Relaxed structures from a DFT study of the reaction Si2H5* + H* → SiH2* + SiH4(g) (elimination from an adsorbed fragment; the group's SiH3 leaves with the other site's H, and its Si atom bonds to that site) at two bonded surface atoms (Si-Si2H5 and Si-H) on otherwise H-covered Si(110)

They can include metastable forms, forms that only their symmetry keeps from distorting, and reference structures, such as a clean host or a free molecule. Many lattices were held, and may come from another functional. Learned potentials proposed many of the starting structures, and made any amorphous part.

A slab (28 H and 62 Si atoms), relaxed in r2SCAN+rVV10 with the first 24 atoms held:
90
Lattice="11.5311 0 0 0 10.8716 0 0 0 27.5" pbc="T T F"
H 0 0.499 6
H 3.844 0.499 6
H 7.687 0.499 6
H 1.922 3.578 6
H 5.766 3.578 6
H 9.609 3.578 6
H 0 5.934 6
H 3.844 5.934 6
H 7.687 5.934 6
H 1.922 9.014 6
H 5.766 9.014 6
H 9.609 9.014 6
Si 0 1.359 7.217
Si 3.844 1.359 7.217
Si 7.687 1.359 7.217
Si 1.922 2.718 7.217
Si 5.766 2.718 7.217
Si 9.609 2.718 7.217
Si 0 6.795 7.217
Si 3.844 6.795 7.217
Si 7.687 6.795 7.217
Si 1.922 8.154 7.217
Si 5.766 8.154 7.217
Si 9.609 8.154 7.217
Si 0 -0.001 9.127
Si 3.845 0.001 9.127
Si 7.687 0.001 9.128
Si 1.923 4.077 9.127
Si 5.766 4.075 9.136
Si 9.608 4.079 9.126
Si 0.001 5.432 9.126
Si 3.845 5.433 9.126
Si 7.687 5.434 9.127
Si 1.923 9.514 9.127
Si 5.766 9.514 9.127
Si 9.609 9.514 9.128
Si 3.848 1.364 11.041
Si 7.685 1.361 11.046
Si 11.529 1.366 11.038
Si 1.923 2.719 11.044
Si 9.606 2.721 11.043
Si 0.003 6.79 11.042
Si 3.846 6.791 11.043
Si 7.688 6.793 11.044
Si 1.923 8.149 11.039
Si 5.766 8.15 11.042
Si 9.613 8.147 11.04
Si 5.767 2.726 11.069
Si 1.916 9.523 12.945
Si 3.845 10.867 12.948
Si 11.53 0.008 12.952
Si 1.924 4.075 12.966
Si 5.77 4.087 13.003
Si 9.612 4.078 12.962
Si 0.003 5.435 12.964
Si 3.842 5.439 12.968
Si 7.693 5.442 12.969
Si 5.765 9.505 12.961
Si 9.617 9.51 12.952
Si 7.692 10.856 12.95
Si 7.691 1.349 14.852
Si 0.003 1.366 14.867
Si 3.852 1.359 14.853
Si 1.929 2.703 14.871
Si 5.776 2.702 14.914
Si 9.609 2.702 14.864
Si 0.001 6.811 14.867
Si 3.819 6.827 14.859
Si 7.694 6.818 14.87
Si 5.759 8.144 14.877
Si 1.908 8.172 14.855
Si 9.614 8.157 14.867
H -0.001 0.49 16.077
H 3.844 0.474 16.058
H 7.697 0.488 16.076
H 1.937 3.575 16.086
H 9.616 3.575 16.076
H 0.011 5.946 16.086
H 7.718 5.946 16.083
H 3.758 5.964 16.073
H 1.909 9.043 16.07
H 5.759 9.025 16.085
H 9.622 9.033 16.077
Si 5.96 3.617 17.074
H 5.38 4.972 17.243
H 7.407 3.7 17.413
H 5.441 0.764 18.367
H 3.462 2.146 18.371
Si 4.933 2.143 18.572
H 5.224 2.557 19.969

A slab (28 H and 62 Si atoms), relaxed in r2SCAN+rVV10 with the first 24 atoms held:
90
Lattice="11.5311 0 0 0 10.8716 0 0 0 27.5" pbc="T T F"
H 0 0.499 6
H 3.844 0.499 6
H 7.687 0.499 6
H 1.922 3.578 6
H 5.766 3.578 6
H 9.609 3.578 6
H 0 5.934 6
H 3.844 5.934 6
H 7.687 5.934 6
H 1.922 9.014 6
H 5.766 9.014 6
H 9.609 9.014 6
Si 0 1.359 7.217
Si 3.844 1.359 7.217
Si 7.687 1.359 7.217
Si 1.922 2.718 7.217
Si 5.766 2.718 7.217
Si 9.609 2.718 7.217
Si 0 6.795 7.217
Si 3.844 6.795 7.217
Si 7.687 6.795 7.217
Si 1.922 8.154 7.217
Si 5.766 8.154 7.217
Si 9.609 8.154 7.217
Si 0.002 0.003 9.126
Si 3.846 0.01 9.144
Si 7.684 0.005 9.125
Si 1.926 4.071 9.125
Si 5.763 4.068 9.144
Si 9.608 4.074 9.125
Si 0 5.423 9.12
Si 3.846 5.43 9.126
Si 7.686 5.429 9.126
Si 1.924 9.52 9.124
Si 5.764 9.52 9.124
Si 9.61 9.525 9.121
Si 0.001 1.361 11.045
Si 7.683 1.366 11.041
Si 1.926 2.716 11.044
Si 9.608 2.718 11.045
Si 3.844 6.8 11.033
Si 7.698 6.807 11.028
Si 11.522 6.788 11.025
Si 1.912 8.138 11.021
Si 5.768 8.149 11.03
Si 9.618 8.158 11.026
Si 3.847 1.35 11.092
Si 5.763 2.732 11.094
Si 1.91 4.106 12.935
Si 1.897 9.471 12.945
Si 9.621 9.502 12.95
Si 7.701 10.849 12.931
Si 9.606 4.08 12.961
Si 5.776 4.164 12.989
Si 11.519 5.449 12.952
Si 3.827 5.471 12.968
Si 7.711 5.477 12.958
Si 5.785 9.483 12.958
Si 3.833 10.781 12.977
Si 0.005 10.869 12.959
Si 7.675 1.345 14.816
Si 3.845 1.366 14.79
Si 1.941 2.732 14.816
Si 5.767 2.705 14.803
Si 0.018 1.38 14.858
Si 9.599 2.695 14.858
Si 3.838 6.821 14.892
Si 7.703 6.812 14.884
Si 11.522 6.797 14.876
Si 1.905 8.142 14.874
Si 5.776 8.141 14.881
Si 9.617 8.158 14.876
H 7.662 0.477 16.032
H 1.963 3.593 16.037
H 1.875 9.07 16.046
H 0.039 0.519 16.08
H 9.579 3.555 16.08
H 3.843 5.924 16.088
H 7.709 5.914 16.079
H 11.514 5.913 16.082
H 5.785 9.043 16.074
H 9.63 9.048 16.077
Si 4.799 2.013 16.808
H 5.712 1.187 17.634
H 3.888 2.829 17.648
H 3.859 9.831 17.901
H 2.88 7.646 18.29
Si 2.972 9.041 18.785
H 1.623 9.654 18.791
H 3.525 9.041 20.16

A slab (24 H and 61 Si atoms), relaxed in r2SCAN+rVV10 with the first 24 atoms held:
85
Lattice="11.5311 0 0 0 10.8716 0 0 0 27.5" pbc="T T F"
H 0 0.499 6
H 3.844 0.499 6
H 7.687 0.499 6
H 1.922 3.578 6
H 5.766 3.578 6
H 9.609 3.578 6
H 0 5.934 6
H 3.844 5.934 6
H 7.687 5.934 6
H 1.922 9.014 6
H 5.766 9.014 6
H 9.609 9.014 6
Si 0 1.359 7.217
Si 3.844 1.359 7.217
Si 7.687 1.359 7.217
Si 1.922 2.718 7.217
Si 5.766 2.718 7.217
Si 9.609 2.718 7.217
Si 0 6.795 7.217
Si 3.844 6.795 7.217
Si 7.687 6.795 7.217
Si 1.922 8.154 7.217
Si 5.766 8.154 7.217
Si 9.609 8.154 7.217
Si 0.001 0.002 9.125
Si 3.846 0.01 9.144
Si 7.683 0.004 9.124
Si 1.927 4.071 9.124
Si 5.763 4.067 9.143
Si 9.608 4.073 9.126
Si 0 5.422 9.119
Si 3.845 5.43 9.125
Si 7.686 5.428 9.125
Si 1.924 9.519 9.126
Si 5.763 9.519 9.124
Si 9.609 9.524 9.12
Si 0.001 1.358 11.043
Si 7.683 1.363 11.041
Si 1.925 2.713 11.041
Si 9.608 2.716 11.044
Si 3.842 6.801 11.031
Si 7.697 6.808 11.025
Si 11.522 6.789 11.023
Si 1.911 8.14 11.026
Si 5.767 8.149 11.031
Si 9.617 8.158 11.024
Si 3.846 1.348 11.094
Si 5.763 2.728 11.091
Si 1.907 4.104 12.929
Si 11.517 5.448 12.949
Si 9.62 9.499 12.949
Si 7.7 10.845 12.93
Si 9.604 4.081 12.958
Si 5.777 4.165 12.98
Si 3.826 5.465 12.959
Si 7.71 5.478 12.955
Si 1.897 9.469 12.956
Si 5.783 9.482 12.96
Si 3.832 10.782 12.983
Si 0.003 10.866 12.959
Si 7.674 1.343 14.813
Si 3.844 1.374 14.791
Si 1.936 2.734 14.812
Si 5.769 2.706 14.792
Si 0.014 1.381 14.855
Si 9.596 2.696 14.855
Si 3.838 6.809 14.882
Si 7.701 6.812 14.884
Si 11.522 6.793 14.875
Si 1.908 8.134 14.885
Si 5.771 8.136 14.881
Si 9.617 8.155 14.875
H 7.657 0.479 16.032
H 1.953 3.598 16.031
H 0.035 0.522 16.078
H 9.575 3.555 16.078
H 3.844 5.913 16.078
H 7.708 5.91 16.076
H 11.507 5.903 16.076
H 1.9 9.035 16.078
H 5.766 9.033 16.077
H 9.632 9.044 16.076
Si 4.805 2.041 16.804
H 5.713 1.215 17.636
H 3.9 2.871 17.634
